Relaxed surfaces of ZrHf5S8 (Cm)

Miller indices refer to the conventional cell with roughly a = 12.6 Å, b = 7.2 Å, c = 7.3 Å, beta = 125.2°. A slab's termination, or an adsorbate's site, needn't be the most stable one. Unless it was free, the lattice is the bulk crystal's, which may come from another functional.

A (11-1) slab (10 Hf, 16 S and 2 Zr atoms), relaxed in RPBE with the first 14 atoms held:
28
Lattice="7.354 0 0 -0.005 7.3501 0 0 0 23.0005" pbc="T T F"
S 3.737 0.179 5.885
S 3.559 3.841 6.125
S 7.309 3.688 6.235
S 7.269 0.138 6.326
Hf 1.971 1.914 6.537
Hf 5.347 2.016 6.542
Hf 5.447 5.461 6.577
Zr 3.804 3.712 8.82
S 5.524 1.833 8.933
S 1.695 1.931 8.961
Hf 7.099 3.879 8.955
S 1.778 5.5 8.986
S 5.286 5.745 8.96
Hf 7.301 7.232 9.054
S 3.603 7.301 11.405
S 7.122 0.216 11.514
S 3.516 3.731 11.483
S 7.295 3.65 11.537
Hf 5.556 5.542 11.542
Hf 1.564 5.669 11.625
Hf 1.804 1.715 11.869
Hf 3.538 0.079 13.877
Hf 3.603 3.483 13.935
Zr 0.034 7.335 13.939
S 5.354 5.5 14.176
S 1.867 5.478 14.286
S 1.721 1.866 14.463
S 5.31 1.717 14.631
